Relaxed structures: Pm-3m LiTl(110) on P63/mcm Hf5Al3N(10-10)

8 cells of LiTl(110) on 3 of Hf5Al3N(10-10), with [1-10] along [1-213]; the film is strained by +1.4% and +0.5% in the plane and −0.3% along its normal. The learned potential PET-MAD placed the film on the substrate, for up to three pairs of terminations. DFT then relaxed up to 6 Å on each side of the interface, with the rest of the substrate held and the rest of the film rigid, and the same atoms of each slab alone.

The interface (36 Al, 60 Hf, 40 Li, 12 N and 40 Tl atoms), relaxed in r2SCAN+rVV10:
188
Lattice="5.6287 8.0311 0 -11.2574 8.0311 0 0 0 38.4" pbc="T T F"
Al 1.414 2.462 7.051
Al -7.034 5.57 7.053
Al -1.405 5.57 7.053
Al -4.215 10.493 7.051
Al 1.414 10.493 7.051
Al -7.034 13.601 7.053
Hf 0.001 0 7.631
Hf -8.442 8.031 7.63
Hf -5.628 8.031 7.631
Hf -2.813 8.031 7.63
Hf 0.001 8.031 7.631
Hf 2.816 8.031 7.63
Hf -1.406 3.095 8.436
Hf -4.219 4.934 8.438
Hf 1.41 4.934 8.438
Hf -7.034 11.126 8.436
Hf -1.406 11.126 8.436
Hf -4.219 12.965 8.438
Hf 1.41 2.196 9.944
Hf -7.032 5.831 9.945
Hf -1.404 5.831 9.945
Hf -4.219 10.227 9.944
Hf 1.41 10.227 9.944
Hf -7.032 13.863 9.945
N -2.813 4.015 9.975
N 0.001 4.013 9.977
Al -9.849 7.258 9.961
Al -4.22 7.258 9.961
Al 1.408 7.258 9.961
Al -7.036 8.801 9.962
Al -1.407 8.801 9.962
Al 4.221 8.801 9.962
N -8.442 12.046 9.975
N -5.628 12.045 9.977
N -2.813 12.046 9.975
N 0.001 12.044 9.977
Hf -1.404 3.109 11.55
Hf -4.22 4.923 11.548
Hf 1.409 4.923 11.548
Hf -7.033 11.14 11.55
Hf -1.404 11.14 11.55
Hf -4.22 12.954 11.548
Hf 0 0 12.28
Hf -8.443 8.031 12.28
Hf -5.629 8.031 12.28
Hf -2.814 8.031 12.28
Hf 0 8.031 12.28
Hf 2.814 8.031 12.28
Al 1.407 2.395 12.769
Al -7.036 5.636 12.769
Al -1.407 5.636 12.769
Al -4.221 10.426 12.769
Al 1.407 10.426 12.769
Al -7.036 13.668 12.769
Al -1.407 1.621 14.109
Al -4.221 6.41 14.109
Al 1.407 6.41 14.109
Al -7.036 9.652 14.109
Al -1.407 9.652 14.109
Al -4.221 14.441 14.109
Hf -5.629 4.016 14.598
Hf -2.814 4.016 14.598
Hf 0 4.016 14.598
Hf 2.814 4.016 14.598
Hf -5.629 12.047 14.598
Hf -2.814 12.047 14.598
Hf -7.037 7.13 15.321
Hf -1.407 7.123 15.337
Hf 4.216 7.122 15.344
Hf -9.848 8.933 15.322
Hf -4.215 8.941 15.343
Hf 1.407 8.939 15.337
Hf -1.416 1.806 16.941
Al -4.221 3.252 16.932
Al 1.395 3.25 16.911
Al -1.404 4.777 16.933
Hf -4.213 6.225 16.94
Hf 1.406 6.199 16.919
N -8.444 8.032 16.89
N -5.618 8.048 16.906
N -0.001 8.031 16.881
N 2.807 8.001 16.931
N 5.616 8.016 16.909
N -2.809 8.061 16.931
Hf -7.042 9.854 16.941
Hf -1.406 9.864 16.92
Al -4.211 11.294 16.922
Al -7.045 12.8 16.922
Al -1.398 12.814 16.909
Hf -4.215 14.24 16.942
Hf -7.014 7.107 18.4
Hf -1.41 7.139 18.436
Hf 1.405 8.922 18.436
Hf -9.872 8.957 18.402
Hf 4.225 7.062 18.468
Hf -4.228 9.002 18.467
Hf -0.034 3.898 19.248
Hf 2.785 4.003 19.228
Hf -5.595 4.125 19.242
Hf -5.627 12.046 19.23
Hf -2.783 12.063 19.229
Hf -2.815 4.023 19.269
Al -1.495 1.518 19.729
Al 1.143 6.342 19.704
Al -4.159 6.516 19.725
Al -7.036 9.586 19.741
Al -1.146 9.716 19.708
Al -4.222 14.509 19.743
Tl -7.243 5.994 21.336
Tl -9.633 10.07 21.338
Tl 2.538 7.897 21.423
Tl -2.547 8.15 21.414
Li -1.165 5.842 21.547
Li 1.196 10.233 21.541
Tl -4.312 10.564 21.489
Tl -6.932 13.531 21.49
Li 5.507 8.009 21.557
Li -5.511 8.066 21.561
Tl -1.373 3.142 22.032
Li 1.493 4.796 22.001
Tl -4.247 4.902 22.033
Li -7.017 10.875 22.048
Li -1.48 11.268 21.999
Li -4.229 13.219 22.048
Li -8.434 8.036 23.113
Li 0.006 8.044 23.337
Li 0.123 1.919 24.077
Li -5.729 6.132 24.082
Li 2.94 6.165 24.082
Li -2.929 9.92 24.085
Tl -2.804 6.925 24.242
Tl -5.784 9.106 24.221
Tl 2.829 9.162 24.238
Li -5.624 12.057 24.219
Tl -5.457 15.006 24.218
Li -2.809 4.027 24.293
Tl 0.016 5.145 24.326
Tl -0.002 10.936 24.324
Tl -8.506 11.076 24.33
Tl -2.734 13.039 24.329
Tl -1.398 3.025 26.611
Li 1.416 4.028 26.611
Tl -4.213 5.032 26.611
Li -1.398 6.036 26.611
Tl -7.027 7.04 26.611
Tl 1.416 7.04 26.611
Li -4.213 8.044 26.611
Li 4.23 8.044 26.611
Tl -9.841 9.048 26.611
Tl -1.398 9.048 26.611
Li -7.027 10.052 26.611
Li 1.416 10.052 26.611
Tl -4.213 11.056 26.611
Li -1.398 12.059 26.611
Tl -7.027 13.063 26.611
Li -4.213 14.067 26.611
Li 0.006 2.02 28.901
Li -2.809 4.028 28.901
Li -5.623 6.036 28.901
Li 2.82 6.036 28.901
Li -8.438 8.044 28.901
Li 0.006 8.044 28.901
Li -2.809 10.052 28.901
Li -5.623 12.059 28.901
Tl 0.005 5.033 29.084
Tl -2.809 7.041 29.084
Tl -5.623 9.049 29.084
Tl 2.82 9.049 29.084
Tl -8.438 11.057 29.084
Tl 0.005 11.057 29.084
Tl -2.809 13.064 29.084
Tl -5.623 15.072 29.084
Tl -1.406 3.015 31.334
Tl -4.22 5.023 31.334
Tl -7.035 7.031 31.334
Tl 1.409 7.031 31.334
Tl -9.849 9.039 31.334
Tl -1.406 9.039 31.334
Tl -4.22 11.046 31.334
Tl -7.035 13.054 31.334
Li 1.405 4.022 31.448
Li -1.409 6.03 31.448
Li -4.223 8.038 31.448
Li 4.22 8.038 31.448
Li -7.038 10.046 31.448
Li 1.405 10.046 31.448
Li -1.409 12.053 31.448
Li -4.223 14.061 31.448

The strained slab of Pm-3m LiTl(110) alone (40 Li and 40 Tl atoms), relaxed in r2SCAN+rVV10:
80
Lattice="5.6287 8.0311 0 -11.2574 8.0311 0 0 0 23.04" pbc="T T F"
Li 1.428 4.033 6.688
Li -1.392 6.032 6.675
Li 4.227 8.046 6.691
Li -4.204 8.062 6.692
Li -7.019 10.058 6.683
Li 1.424 10.055 6.681
Li -1.398 12.06 6.683
Li -4.202 14.084 6.682
Tl -1.392 3.026 6.799
Tl -4.203 5.04 6.793
Tl -7.016 7.048 6.79
Tl 1.42 7.044 6.784
Tl -1.38 9.035 6.793
Tl -9.843 9.057 6.791
Tl -4.211 11.082 6.792
Tl -7.014 13.065 6.793
Tl 0.018 5.043 9.055
Tl -2.797 7.039 9.058
Tl -5.617 9.06 9.064
Tl 2.826 9.056 9.062
Tl -8.424 11.061 9.058
Tl 0.016 11.061 9.058
Tl -2.793 13.072 9.059
Tl -5.609 15.076 9.06
Li 0.018 2.029 9.238
Li -2.796 4.036 9.236
Li -5.611 6.048 9.233
Li 2.836 6.046 9.234
Li 0.017 8.047 9.24
Li -8.428 8.05 9.235
Li -2.801 10.055 9.226
Li -5.609 12.068 9.239
Tl -1.382 3.041 11.528
Li 1.432 4.045 11.528
Tl -4.197 5.049 11.528
Li -1.382 6.053 11.528
Tl -7.011 7.056 11.528
Tl 1.432 7.056 11.528
Li -4.197 8.06 11.528
Li 4.246 8.06 11.528
Tl -9.825 9.064 11.528
Tl -1.382 9.064 11.528
Li -7.011 10.068 11.528
Li 1.432 10.068 11.528
Tl -4.197 11.072 11.528
Li -1.382 12.076 11.528
Tl -7.011 13.08 11.528
Li -4.197 14.084 11.528
Li 0.022 2.037 13.818
Li -2.793 4.045 13.818
Li -5.607 6.052 13.818
Li 2.836 6.052 13.818
Li -8.421 8.06 13.818
Li 0.022 8.06 13.818
Li -2.793 10.068 13.818
Li -5.607 12.076 13.818
Tl 0.021 5.05 14.001
Tl -2.793 7.057 14.001
Tl -5.607 9.065 14.001
Tl 2.836 9.065 14.001
Tl -8.422 11.073 14.001
Tl 0.021 11.073 14.001
Tl -2.793 13.081 14.001
Tl -5.607 15.089 14.001
Tl -1.39 3.032 16.252
Tl -4.204 5.04 16.252
Tl -7.019 7.047 16.252
Tl 1.424 7.047 16.252
Tl -9.833 9.055 16.252
Tl -1.39 9.055 16.252
Tl -4.204 11.063 16.252
Tl -7.019 13.071 16.252
Li 1.421 4.039 16.365
Li -1.393 6.046 16.365
Li -4.207 8.054 16.365
Li 4.236 8.054 16.365
Li -7.022 10.062 16.365
Li 1.421 10.062 16.365
Li -1.393 12.07 16.365
Li -4.207 14.078 16.365
